Relaxed crystal structures

BaO (F-43m), relaxed in r2SCAN+rVV10:
{"group": "F-43m", "cell": {"a": 5.897}, "sites": [["Ba", "4a", 0, 0, 0], ["O", "4c", 0.25, 0.25, 0.25]]}

BSb (F-43m), relaxed in r2SCAN+rVV10:
{"group": "F-43m", "cell": {"a": 5.235}, "sites": [["B", "4a", 0, 0, 0], ["Sb", "4c", 0.25, 0.25, 0.25]]}

RuC (F-43m), relaxed in r2SCAN+rVV10:
{"group": "F-43m", "cell": {"a": 4.522}, "sites": [["Ru", "4a", 0, 0, 0], ["C", "4c", 0.25, 0.25, 0.25]]}

RaO (F-43m), relaxed in r2SCAN+rVV10:
{"group": "F-43m", "cell": {"a": 6.076}, "sites": [["Ra", "4a", 0, 0, 0], ["O", "4c", 0.25, 0.25, 0.25]]}
